Relaxed structures from a DFT study of the reaction Ni(CO)4 → Ni(CO)3* + CO* (dissociative adsorption) on bare Rh(111)

They can include metastable forms and reference structures, such as a clean host or a free molecule. Learned potentials proposed many of the starting structures, and made any amorphous part.

A slab (C4NiO4Rh64, net moment 1.3 μB), relaxed in r2SCAN+rVV10 with the first 32 atoms held:
73
Lattice="10.7142 0 0 -5.3571 9.2788 0 0 0 27.5" pbc="T T F"
Rh 0 1.546 6
Rh 2.679 1.546 6
Rh 5.357 1.546 6
Rh 8.036 1.546 6
Rh -1.339 3.866 6
Rh 1.339 3.866 6
Rh 4.018 3.866 6
Rh 6.696 3.866 6
Rh -2.679 6.186 6
Rh 0 6.186 6
Rh 2.679 6.186 6
Rh 5.357 6.186 6
Rh -4.018 8.506 6
Rh -1.339 8.506 6
Rh 1.339 8.506 6
Rh 4.018 8.506 6
Rh 1.339 0.773 8.187
Rh 4.018 0.773 8.187
Rh 6.696 0.773 8.187
Rh 9.375 0.773 8.187
Rh 0 3.093 8.187
Rh 2.679 3.093 8.187
Rh 5.357 3.093 8.187
Rh 8.036 3.093 8.187
Rh -1.339 5.413 8.187
Rh 1.339 5.413 8.187
Rh 4.018 5.413 8.187
Rh 6.696 5.413 8.187
Rh -2.679 7.732 8.187
Rh 0 7.732 8.187
Rh 2.679 7.732 8.187
Rh 5.357 7.732 8.187
Rh 0.012 0 10.335
Rh 8.023 0 10.335
Rh 9.375 2.315 10.335
Rh 0.004 4.641 10.335
Rh 2.685 4.629 10.335
Rh 5.351 4.629 10.335
Rh 8.032 4.642 10.335
Rh -4.012 6.97 10.335
Rh 1.333 6.97 10.335
Rh 4.018 6.959 10.333
Rh 2.69 0.006 10.368
Rh 5.345 0.007 10.368
Rh 1.354 2.311 10.351
Rh 4.018 2.307 10.367
Rh 6.681 2.311 10.351
Rh -1.339 6.977 10.351
Rh -0.028 1.545 12.485
Rh 8.064 1.545 12.485
Rh -1.339 3.866 12.488
Rh 1.326 3.892 12.485
Rh 4.018 3.901 12.492
Rh 6.71 3.892 12.485
Rh -2.694 6.161 12.485
Rh 0.015 6.161 12.485
Rh 2.684 6.189 12.491
Rh 5.352 6.189 12.491
Rh -4.048 8.489 12.492
Rh 1.369 8.489 12.492
Rh 4.018 8.5 12.491
Rh 2.631 1.575 12.676
Rh 5.405 1.575 12.679
Rh -1.34 8.451 12.679
C 2.263 1.8 14.525
C 5.776 1.809 14.521
C -1.344 8.007 14.519
Ni 4.012 0.778 14.695
O 1.59 2.203 15.387
O 6.439 2.208 15.392
O -1.346 7.235 15.391
C 4.018 0.771 16.459
O 4.021 0.766 17.595

A slab (C4NiO4Rh64, net moment 1.1 μB), relaxed in r2SCAN+rVV10 with the first 32 atoms held:
73
Lattice="10.7142 0 0 -5.3571 9.2788 0 0 0 27.5" pbc="T T F"
Rh 0 1.546 6
Rh 2.679 1.546 6
Rh 5.357 1.546 6
Rh 8.036 1.546 6
Rh -1.339 3.866 6
Rh 1.339 3.866 6
Rh 4.018 3.866 6
Rh 6.696 3.866 6
Rh -2.679 6.186 6
Rh 0 6.186 6
Rh 2.679 6.186 6
Rh 5.357 6.186 6
Rh -4.018 8.506 6
Rh -1.339 8.506 6
Rh 1.339 8.506 6
Rh 4.018 8.506 6
Rh 1.339 0.773 8.187
Rh 4.018 0.773 8.187
Rh 6.696 0.773 8.187
Rh 9.375 0.773 8.187
Rh 0 3.093 8.187
Rh 2.679 3.093 8.187
Rh 5.357 3.093 8.187
Rh 8.036 3.093 8.187
Rh -1.339 5.413 8.187
Rh 1.339 5.413 8.187
Rh 4.018 5.413 8.187
Rh 6.696 5.413 8.187
Rh -2.679 7.732 8.187
Rh 0 7.732 8.187
Rh 2.679 7.732 8.187
Rh 5.357 7.732 8.187
Rh 2.682 0.002 10.33
Rh 10.711 0.002 10.33
Rh 1.339 2.317 10.338
Rh -0.013 4.632 10.337
Rh 2.691 4.632 10.337
Rh -1.342 6.96 10.338
Rh 1.339 6.974 10.337
Rh 4.02 6.96 10.338
Rh 6.696 6.955 10.33
Rh 5.364 0.019 10.353
Rh 8.029 0.019 10.353
Rh 4.038 2.316 10.353
Rh 6.696 2.319 10.368
Rh 9.355 2.316 10.353
Rh 5.371 4.624 10.353
Rh 8.022 4.624 10.353
Rh 0.03 1.549 12.486
Rh 2.649 1.549 12.486
Rh -1.308 3.885 12.491
Rh 1.339 3.873 12.491
Rh 3.986 3.885 12.491
Rh -2.662 6.21 12.486
Rh 0.006 6.183 12.491
Rh 2.673 6.183 12.491
Rh 5.34 6.21 12.486
Rh -4.018 8.505 12.488
Rh -1.352 8.479 12.486
Rh 1.34 8.469 12.492
Rh 4.03 8.479 12.486
Rh 5.302 1.515 12.674
Rh 8.091 1.515 12.673
Rh 6.696 3.93 12.672
C 4.934 1.303 14.523
C 8.461 1.315 14.526
C 6.701 4.348 14.527
Ni 6.7 2.323 14.681
O 4.26 0.915 15.391
O 9.145 0.932 15.389
O 6.705 5.133 15.389
C 6.696 2.318 16.444
O 6.693 2.316 17.58

A slab (C4NiO4Rh64, net moment 1.1 μB), relaxed in r2SCAN+rVV10 with the first 32 atoms held:
73
Lattice="10.7142 0 0 -5.3571 9.2788 0 0 0 27.5" pbc="T T F"
Rh 0 1.546 6
Rh 2.679 1.546 6
Rh 5.357 1.546 6
Rh 8.036 1.546 6
Rh -1.339 3.866 6
Rh 1.339 3.866 6
Rh 4.018 3.866 6
Rh 6.696 3.866 6
Rh -2.679 6.186 6
Rh 0 6.186 6
Rh 2.679 6.186 6
Rh 5.357 6.186 6
Rh -4.018 8.506 6
Rh -1.339 8.506 6
Rh 1.339 8.506 6
Rh 4.018 8.506 6
Rh 1.339 0.773 8.187
Rh 4.018 0.773 8.187
Rh 6.696 0.773 8.187
Rh 9.375 0.773 8.187
Rh 0 3.093 8.187
Rh 2.679 3.093 8.187
Rh 5.357 3.093 8.187
Rh 8.036 3.093 8.187
Rh -1.339 5.413 8.187
Rh 1.339 5.413 8.187
Rh 4.018 5.413 8.187
Rh 6.696 5.413 8.187
Rh -2.679 7.732 8.187
Rh 0 7.732 8.187
Rh 2.679 7.732 8.187
Rh 5.357 7.732 8.187
Rh 0.001 0 10.334
Rh 2.683 0.008 10.334
Rh 8.03 0.007 10.336
Rh 1.354 2.319 10.335
Rh 9.366 2.321 10.336
Rh 0 4.641 10.333
Rh 2.685 4.636 10.342
Rh 4.026 6.947 10.335
Rh -1.34 6.96 10.338
Rh 1.338 6.958 10.333
Rh 6.692 6.951 10.334
Rh 5.358 0.014 10.352
Rh 4.026 2.325 10.357
Rh 6.688 2.324 10.364
Rh 5.356 4.63 10.357
Rh 8.024 4.631 10.352
Rh 0.003 1.545 12.493
Rh 2.659 1.512 12.492
Rh 8.067 1.529 12.491
Rh -1.309 3.863 12.488
Rh -2.67 6.206 12.488
Rh -0.022 6.199 12.485
Rh 5.377 6.22 12.491
Rh -4.022 8.508 12.491
Rh -1.353 8.488 12.487
Rh 1.357 8.481 12.489
Rh 4.02 8.504 12.493
Rh 1.309 3.851 12.558
Rh 4.013 3.869 12.588
Rh 2.677 6.219 12.559
Rh 5.351 1.5 12.667
Rh 6.733 3.895 12.666
C 2.646 4.659 13.909
C 5.419 1.132 14.557
Ni 5.387 3.076 14.63
C 7.079 4.031 14.558
O 2.572 4.7 15.09
O 5.485 0.342 15.412
O 7.792 4.38 15.412
C 4.887 3.363 16.304
O 4.573 3.543 17.381

A slab (C4NiO4Rh64, net moment 1.1 μB), relaxed in r2SCAN+rVV10 with the first 32 atoms held:
73
Lattice="10.7142 0 0 -5.3571 9.2788 0 0 0 27.5" pbc="T T F"
Rh 0 1.546 6
Rh 2.679 1.546 6
Rh 5.357 1.546 6
Rh 8.036 1.546 6
Rh -1.339 3.866 6
Rh 1.339 3.866 6
Rh 4.018 3.866 6
Rh 6.696 3.866 6
Rh -2.679 6.186 6
Rh 0 6.186 6
Rh 2.679 6.186 6
Rh 5.357 6.186 6
Rh -4.018 8.506 6
Rh -1.339 8.506 6
Rh 1.339 8.506 6
Rh 4.018 8.506 6
Rh 1.339 0.773 8.187
Rh 4.018 0.773 8.187
Rh 6.696 0.773 8.187
Rh 9.375 0.773 8.187
Rh 0 3.093 8.187
Rh 2.679 3.093 8.187
Rh 5.357 3.093 8.187
Rh 8.036 3.093 8.187
Rh -1.339 5.413 8.187
Rh 1.339 5.413 8.187
Rh 4.018 5.413 8.187
Rh 6.696 5.413 8.187
Rh -2.679 7.732 8.187
Rh 0 7.732 8.187
Rh 2.679 7.732 8.187
Rh 5.357 7.732 8.187
Rh 0 0.001 10.334
Rh 2.685 0.013 10.335
Rh 5.357 0.007 10.342
Rh 8.029 0.013 10.335
Rh 1.349 2.32 10.334
Rh 9.366 2.32 10.334
Rh 0 4.638 10.338
Rh -1.338 6.959 10.333
Rh 1.338 6.959 10.333
Rh 4.021 6.951 10.337
Rh 6.693 6.951 10.336
Rh 4.026 2.324 10.357
Rh 6.688 2.324 10.356
Rh 2.691 4.633 10.352
Rh 5.357 4.63 10.364
Rh 8.023 4.633 10.352
Rh 0 1.542 12.491
Rh 2.639 1.546 12.491
Rh 8.075 1.546 12.491
Rh -1.317 3.863 12.487
Rh 1.317 3.863 12.487
Rh -2.666 6.213 12.488
Rh 0 6.16 12.484
Rh 2.666 6.214 12.488
Rh 5.357 6.222 12.491
Rh -4.017 8.508 12.493
Rh 4.018 8.508 12.493
Rh 5.357 1.542 12.589
Rh -1.367 8.488 12.558
Rh 1.367 8.488 12.559
Rh 3.975 3.884 12.667
Rh 6.739 3.883 12.667
C 0.001 9.24 13.909
Ni 5.358 3.131 14.63
C 3.681 4.118 14.556
C 7.035 4.112 14.557
O 0 9.161 15.091
O 3.025 4.561 15.412
O 7.696 4.551 15.412
C 5.356 2.549 16.302
O 5.355 2.182 17.377

A slab (C4NiO4Rh64, net moment 1.1 μB), relaxed in r2SCAN+rVV10 with the first 32 atoms held:
73
Lattice="10.7142 0 0 -5.3571 9.2788 0 0 0 27.5" pbc="T T F"
Rh 0 1.546 6
Rh 2.679 1.546 6
Rh 5.357 1.546 6
Rh 8.036 1.546 6
Rh -1.339 3.866 6
Rh 1.339 3.866 6
Rh 4.018 3.866 6
Rh 6.696 3.866 6
Rh -2.679 6.186 6
Rh 0 6.186 6
Rh 2.679 6.186 6
Rh 5.357 6.186 6
Rh -4.018 8.506 6
Rh -1.339 8.506 6
Rh 1.339 8.506 6
Rh 4.018 8.506 6
Rh 1.339 0.773 8.187
Rh 4.018 0.773 8.187
Rh 6.696 0.773 8.187
Rh 9.375 0.773 8.187
Rh 0 3.093 8.187
Rh 2.679 3.093 8.187
Rh 5.357 3.093 8.187
Rh 8.036 3.093 8.187
Rh -1.339 5.413 8.187
Rh 1.339 5.413 8.187
Rh 4.018 5.413 8.187
Rh 6.696 5.413 8.187
Rh -2.679 7.732 8.187
Rh 0 7.732 8.187
Rh 2.679 7.732 8.187
Rh 5.357 7.732 8.187
Rh -0.002 0.005 10.332
Rh 5.354 0.011 10.345
Rh 8.031 0.003 10.341
Rh -1.331 2.321 10.326
Rh 6.685 2.316 10.345
Rh 0.013 4.632 10.34
Rh 8.025 4.634 10.336
Rh -1.34 6.971 10.336
Rh 1.342 6.951 10.325
Rh 4.013 6.958 10.332
Rh 6.693 6.961 10.336
Rh 2.685 0.019 10.354
Rh 1.355 2.319 10.356
Rh 4.019 2.319 10.358
Rh 2.688 4.626 10.356
Rh 5.345 4.624 10.353
Rh -0.04 1.548 12.485
Rh -1.351 3.868 12.489
Rh 1.303 3.888 12.495
Rh 6.714 3.897 12.497
Rh -2.675 6.184 12.49
Rh -0.008 6.194 12.488
Rh 2.657 6.219 12.485
Rh 5.369 6.207 12.486
Rh -4.03 8.485 12.486
Rh -1.358 8.475 12.497
Rh 4.037 8.495 12.492
Rh 5.373 1.538 12.584
Rh 8.05 1.564 12.568
Rh 1.332 8.484 12.569
Rh 2.627 1.515 12.655
Rh 4.02 3.927 12.654
C 6.775 0.724 13.949
C 2.3 1.347 14.552
Ni 3.958 2.356 14.607
C 4.019 4.29 14.555
O 6.82 0.702 15.129
O 1.596 0.962 15.399
O 4.015 5.095 15.398
C 4.485 2.046 16.264
O 4.805 1.857 17.338

A slab (C4NiO4Rh64, net moment 1.1 μB), relaxed in r2SCAN+rVV10 with the first 32 atoms held:
73
Lattice="10.7142 0 0 -5.3571 9.2788 0 0 0 27.5" pbc="T T F"
Rh 0 1.546 6
Rh 2.679 1.546 6
Rh 5.357 1.546 6
Rh 8.036 1.546 6
Rh -1.339 3.866 6
Rh 1.339 3.866 6
Rh 4.018 3.866 6
Rh 6.696 3.866 6
Rh -2.679 6.186 6
Rh 0 6.186 6
Rh 2.679 6.186 6
Rh 5.357 6.186 6
Rh -4.018 8.506 6
Rh -1.339 8.506 6
Rh 1.339 8.506 6
Rh 4.018 8.506 6
Rh 1.339 0.773 8.187
Rh 4.018 0.773 8.187
Rh 6.696 0.773 8.187
Rh 9.375 0.773 8.187
Rh 0 3.093 8.187
Rh 2.679 3.093 8.187
Rh 5.357 3.093 8.187
Rh 8.036 3.093 8.187
Rh -1.339 5.413 8.187
Rh 1.339 5.413 8.187
Rh 4.018 5.413 8.187
Rh 6.696 5.413 8.187
Rh -2.679 7.732 8.187
Rh 0 7.732 8.187
Rh 2.679 7.732 8.187
Rh 5.357 7.732 8.187
Rh 1.349 2.314 10.336
Rh 4.026 2.312 10.345
Rh 6.688 2.312 10.345
Rh 9.364 2.314 10.336
Rh -2.673 4.647 10.325
Rh 2.673 4.647 10.326
Rh 5.357 4.634 10.341
Rh 0 4.654 10.339
Rh -4.014 6.956 10.332
Rh 4.014 6.956 10.332
Rh 5.357 9.276 10.336
Rh 5.357 0.001 10.358
Rh -1.332 6.974 10.356
Rh 1.331 6.974 10.356
Rh -2.659 9.275 10.354
Rh 2.658 9.276 10.354
Rh 2.642 1.546 12.497
Rh 8.072 1.546 12.497
Rh 0 1.551 12.49
Rh -1.343 3.855 12.489
Rh 1.343 3.855 12.488
Rh 0 6.142 12.495
Rh -2.697 6.15 12.485
Rh 2.697 6.151 12.485
Rh 5.357 6.208 12.492
Rh -4.043 8.505 12.486
Rh 4.042 8.506 12.485
Rh 5.356 1.566 12.585
Rh 3.995 3.872 12.568
Rh 6.718 3.871 12.569
Rh -1.393 8.477 12.654
Rh 1.393 8.477 12.654
C 5.361 3.176 13.949
C -1.704 8.288 14.553
C 1.698 8.275 14.553
Ni 0.001 9.209 14.607
O 5.356 3.232 15.129
O -2.395 7.878 15.399
O 2.384 7.854 15.397
C 5.362 0.539 16.264
O 5.366 0.91 17.338

A slab (C4NiO4Rh64, net moment 1.3 μB), relaxed in r2SCAN+rVV10 with the first 32 atoms held:
73
Lattice="10.7142 0 0 -5.3571 9.2788 0 0 0 27.5" pbc="T T F"
Rh 0 1.546 6
Rh 2.679 1.546 6
Rh 5.357 1.546 6
Rh 8.036 1.546 6
Rh -1.339 3.866 6
Rh 1.339 3.866 6
Rh 4.018 3.866 6
Rh 6.696 3.866 6
Rh -2.679 6.186 6
Rh 0 6.186 6
Rh 2.679 6.186 6
Rh 5.357 6.186 6
Rh -4.018 8.506 6
Rh -1.339 8.506 6
Rh 1.339 8.506 6
Rh 4.018 8.506 6
Rh 1.339 0.773 8.187
Rh 4.018 0.773 8.187
Rh 6.696 0.773 8.187
Rh 9.375 0.773 8.187
Rh 0 3.093 8.187
Rh 2.679 3.093 8.187
Rh 5.357 3.093 8.187
Rh 8.036 3.093 8.187
Rh -1.339 5.413 8.187
Rh 1.339 5.413 8.187
Rh 4.018 5.413 8.187
Rh 6.696 5.413 8.187
Rh -2.679 7.732 8.187
Rh 0 7.732 8.187
Rh 2.679 7.732 8.187
Rh 5.357 7.732 8.187
Rh 2.68 0.006 10.331
Rh 5.357 0.012 10.348
Rh 8.041 0.01 10.331
Rh 4.021 2.313 10.348
Rh 2.672 4.628 10.343
Rh 5.366 4.633 10.336
Rh -4.015 6.961 10.34
Rh -1.335 6.962 10.335
Rh 1.333 6.962 10.34
Rh 4.02 6.967 10.335
Rh -0.002 0.016 10.354
Rh 1.329 2.315 10.359
Rh 6.694 2.315 10.351
Rh 9.364 2.316 10.357
Rh -0.015 4.624 10.356
Rh 8.042 4.623 10.357
Rh 2.694 1.548 12.489
Rh 8.013 1.52 12.487
Rh 1.368 3.887 12.492
Rh 4.016 3.887 12.492
Rh 6.685 3.885 12.495
Rh -2.689 6.208 12.488
Rh 0.02 6.21 12.491
Rh 2.686 6.19 12.493
Rh 5.354 6.188 12.493
Rh -4.007 8.485 12.489
Rh -1.341 8.495 12.49
Rh 1.35 8.494 12.492
Rh 4.013 8.486 12.494
Rh 0.047 1.519 12.667
Rh 5.358 1.548 12.693
Rh -1.336 3.923 12.672
C 5.268 1.56 14.513
Ni 9.27 2.255 14.55
C 0.287 1.326 14.561
C -1.438 4.217 14.568
O 0.941 0.976 15.46
O -1.46 4.958 15.466
O 5.205 1.568 15.658
C 8.551 1.796 16.084
O 8.067 1.47 17.062
